Relaxed structures from a DFT study of these cases:
- Ni (Fm-3m)
- pseudomorphic Ni on Ru(0001)

They can include metastable forms and reference structures, such as a clean host or a free molecule. Learned potentials proposed many of the starting structures, and made any amorphous part.

Whole layers (NiRu8, net moment 1.1 μB), relaxed in r2SCAN+rVV10 with the first 2 atoms held:
9
Lattice="2.6966 0 0 1.3483 2.3353 0 0 0 36.9" pbc="T T F"
Ru 0 0 2
Ru 2.697 1.557 4.127
Ru 0 0 6.245
Ru 2.697 1.557 8.384
Ru 0 0 10.505
Ru 2.697 1.557 12.644
Ru 0 0 14.775
Ru 2.697 1.557 16.857
Ni 0 0 18.856

Whole layers (NiRu8, net moment 1 μB), relaxed in r2SCAN+rVV10 with the first 2 atoms held:
9
Lattice="2.6966 0 0 1.3483 2.3353 0 0 0 36.9" pbc="T T F"
Ru 0 0 2
Ru 2.697 1.557 4.127
Ru 0 0 6.243
Ru 2.697 1.557 8.383
Ru 0 0 10.506
Ru 2.697 1.557 12.643
Ru 0 0 14.763
Ru 2.697 1.557 16.864
Ni 1.348 0.778 18.9

Whole layers (NiRu8), relaxed in PBEsol with the first 2 atoms held:
9
Lattice="2.6911 0 0 1.3456 2.3306 0 0 0 36.8247" pbc="T T F"
Ru 0 0 1.996
Ru 2.691 1.554 4.118
Ru 0 0 6.235
Ru 2.691 1.554 8.371
Ru 0 0 10.487
Ru 2.691 1.554 12.624
Ru 0 0 14.756
Ru 2.691 1.554 16.834
Ni 0 0 18.794

Whole layers (NiRu8), relaxed in rev-vdW-DF2 with the first 2 atoms held:
9
Lattice="2.7103 0 0 1.3552 2.3472 0 0 0 37.0874" pbc="T T F"
Ru 0 0 2.01
Ru 2.71 1.565 4.148
Ru 0 0 6.279
Ru 2.71 1.565 8.429
Ru 0 0 10.559
Ru 2.71 1.565 12.712
Ru 0 0 14.858
Ru 2.71 1.565 16.949
Ni 0 0 18.931

Whole layers (NiRu8, net moment 0.6 μB), relaxed in RPBE with the first 2 atoms held:
9
Lattice="2.7344 0 0 1.3672 2.3681 0 0 0 37.4173" pbc="T T F"
Ru 0 0 2.028
Ru 2.734 1.579 4.184
Ru 0 0 6.333
Ru 2.734 1.579 8.501
Ru 0 0 10.649
Ru 2.734 1.579 12.82
Ru 0 0 14.983
Ru 2.734 1.579 17.089
Ni 0 0 19.112

Whole layers (Ni2Ru8, net moment 1.6 μB), relaxed in r2SCAN+rVV10 with the first 2 atoms held:
10
Lattice="2.6966 0 0 1.3483 2.3353 0 0 0 36.9" pbc="T T F"
Ru 0 0 2
Ru 2.697 1.557 4.127
Ru 0 0 6.245
Ru 2.697 1.557 8.382
Ru 0 0 10.508
Ru 2.697 1.557 12.643
Ru 0 0 14.768
Ru 2.697 1.557 16.861
Ni 0 0 18.889
Ni 1.348 0.778 20.753

Whole layers (Ni2Ru8, net moment 1.7 μB), relaxed in r2SCAN+rVV10 with the first 2 atoms held:
10
Lattice="2.6966 0 0 1.3483 2.3353 0 0 0 36.9" pbc="T T F"
Ru 0 0 2
Ru 2.697 1.557 4.127
Ru 0 0 6.246
Ru 2.697 1.557 8.384
Ru 0 0 10.506
Ru 2.697 1.557 12.642
Ru 0 0 14.774
Ru 2.697 1.557 16.86
Ni 0 0 18.883
Ni 2.697 1.557 20.741

Whole layers (Ni2Ru8, net moment 1.2 μB), relaxed in PBEsol with the first 2 atoms held:
10
Lattice="2.6911 0 0 1.3456 2.3306 0 0 0 36.8247" pbc="T T F"
Ru 0 0 1.996
Ru 2.691 1.554 4.118
Ru 0 0 6.233
Ru 2.691 1.554 8.369
Ru 0 0 10.49
Ru 2.691 1.554 12.62
Ru 0 0 14.748
Ru 2.691 1.554 16.836
Ni 0 0 18.841
Ni 1.346 0.777 20.694

Whole layers (Ni2Ru8, net moment 1.2 μB), relaxed in rev-vdW-DF2 with the first 2 atoms held:
10
Lattice="2.7103 0 0 1.3552 2.3472 0 0 0 37.0874" pbc="T T F"
Ru 0 0 2.01
Ru 2.71 1.565 4.148
Ru 0 0 6.277
Ru 2.71 1.565 8.427
Ru 0 0 10.563
Ru 2.71 1.565 12.708
Ru 0 0 14.85
Ru 2.71 1.565 16.952
Ni 0 0 18.975
Ni 1.355 0.782 20.853

Whole layers (Ni2Ru8, net moment 1.3 μB), relaxed in RPBE with the first 2 atoms held:
10
Lattice="2.7344 0 0 1.3672 2.3681 0 0 0 37.4173" pbc="T T F"
Ru 0 0 2.028
Ru 2.734 1.579 4.184
Ru 0 0 6.331
Ru 2.734 1.579 8.498
Ru 0 0 10.651
Ru 2.734 1.579 12.814
Ru 1.367 2.368 14.974
Ru 2.734 1.578 17.09
Ni 1.367 2.368 19.152
Ni 1.367 0.789 21.076

Whole layers (Ni3Ru8, net moment 2.5 μB), relaxed in r2SCAN+rVV10 with the first 2 atoms held:
11
Lattice="2.6966 0 0 1.3483 2.3353 0 0 0 36.9" pbc="T T F"
Ru 0 0 2
Ru 2.697 1.557 4.127
Ru 1.348 2.335 6.245
Ru 2.697 1.556 8.382
Ru 1.348 2.334 10.505
Ru 2.697 1.556 12.643
Ru 1.348 2.334 14.772
Ru 2.697 1.556 16.857
Ni 1.348 2.334 18.887
Ni 1.348 0.777 20.808
Ni 2.697 1.555 22.653

Whole layers (Ni3Ru8, net moment 2.3 μB), relaxed in r2SCAN+rVV10 with the first 2 atoms held:
11
Lattice="2.6966 0 0 1.3483 2.3353 0 0 0 36.9" pbc="T T F"
Ru 0 0 2
Ru 2.697 1.557 4.127
Ru 1.348 2.335 6.244
Ru 2.697 1.556 8.38
Ru 1.348 2.334 10.502
Ru 2.697 1.554 12.637
Ru 1.348 2.333 14.766
Ru 2.697 1.554 16.855
Ni 1.348 2.332 18.865
Ni 1.348 0.775 20.783
Ni 1.348 2.332 22.61

Whole layers (Ni3Ru8, net moment 1.9 μB), relaxed in PBEsol with the first 2 atoms held:
11
Lattice="2.6911 0 0 1.3456 2.3306 0 0 0 36.8247" pbc="T T F"
Ru 0 0 1.996
Ru 2.691 1.554 4.118
Ru 1.346 2.33 6.234
Ru 2.691 1.553 8.369
Ru 1.345 2.33 10.49
Ru 2.691 1.553 12.624
Ru 1.345 2.33 14.752
Ru 2.691 1.552 16.836
Ni 1.345 2.329 18.849
Ni 1.345 0.776 20.759
Ni 2.691 1.553 22.58

Whole layers (Ni3Ru8, net moment 1.9 μB), relaxed in rev-vdW-DF2 with the first 2 atoms held:
11
Lattice="2.7103 0 0 1.3552 2.3472 0 0 0 37.0874" pbc="T T F"
Ru 0 0 2.01
Ru 2.71 1.565 4.148
Ru 0 0 6.277
Ru 2.71 1.564 8.427
Ru 1.355 2.347 10.562
Ru 2.71 1.564 12.71
Ru 1.355 2.346 14.851
Ru 2.71 1.564 16.949
Ni 1.355 2.346 18.981
Ni 1.355 0.782 20.909
Ni 2.71 1.564 22.754

Whole layers (Ni3Ru8, net moment 2 μB), relaxed in RPBE with the first 2 atoms held:
11
Lattice="2.7344 0 0 1.3672 2.3681 0 0 0 37.4173" pbc="T T F"
Ru 0 0 2.028
Ru 2.734 1.579 4.184
Ru 0 0 6.332
Ru 2.734 1.579 8.499
Ru 0 0 10.651
Ru 2.734 1.579 12.818
Ru 0 0 14.977
Ru 2.734 1.579 17.089
Ni 0 0 19.159
Ni 1.367 0.79 21.137
Ni 2.734 1.579 23.026

Whole layers (NiRu8, net moment 1.7 μB), relaxed in r2SCAN+rVV10 with the first 2 atoms held:
9
Lattice="2.6966 0 0 1.3483 2.3353 0 0 0 36.9" pbc="T T F"
Ru 0 0 2
Ru 2.697 1.557 4.127
Ru 0 0 6.242
Ru 2.697 1.557 8.376
Ru 0 0 10.515
Ru 2.697 1.557 12.642
Ru 0 0 14.726
Ni 2.697 1.557 16.773
Ru 1.348 2.335 18.74

Whole layers (NiRu8, net moment 1.3 μB), relaxed in r2SCAN+rVV10 with the first 2 atoms held:
9
Lattice="2.6966 0 0 1.3483 2.3353 0 0 0 36.9" pbc="T T F"
Ru 0 0 2
Ru 2.697 1.557 4.127
Ru 0 0 6.241
Ru 2.697 1.557 8.376
Ru 0 0 10.516
Ru 2.697 1.557 12.637
Ru 0 0 14.723
Ni 2.697 1.557 16.777
Ru 1.348 0.778 18.748

Whole layers (NiRu8, net moment 0.3 μB), relaxed in PBEsol with the first 2 atoms held:
9
Lattice="2.6911 0 0 1.3456 2.3306 0 0 0 36.8247" pbc="T T F"
Ru 0 0 1.996
Ru 2.691 1.554 4.118
Ru 0 0 6.23
Ru 2.691 1.554 8.362
Ru 0 0 10.497
Ru 2.691 1.554 12.622
Ru 0 0 14.706
Ni 2.691 1.554 16.747
Ru 0 0 18.707

Whole layers (NiRu8, net moment 0.4 μB), relaxed in rev-vdW-DF2 with the first 2 atoms held:
9
Lattice="2.7103 0 0 1.3552 2.3472 0 0 0 37.0874" pbc="T T F"
Ru 0 0 2.01
Ru 2.71 1.565 4.148
Ru 0 0 6.275
Ru 2.71 1.565 8.421
Ru 0 0 10.57
Ru 2.71 1.565 12.71
Ru 0 0 14.807
Ni 2.71 1.565 16.866
Ru 0 0 18.843

Whole layers (NiRu8, net moment 1 μB), relaxed in RPBE with the first 2 atoms held:
9
Lattice="2.7344 0 0 1.3672 2.3681 0 0 0 37.4173" pbc="T T F"
Ru 0 0 2.028
Ru 2.734 1.579 4.184
Ru 0 0 6.329
Ru 2.734 1.579 8.492
Ru 0 0 10.661
Ru 2.734 1.579 12.819
Ru 0 0 14.93
Ni 2.734 1.579 17.029
Ru 0 0 19.037
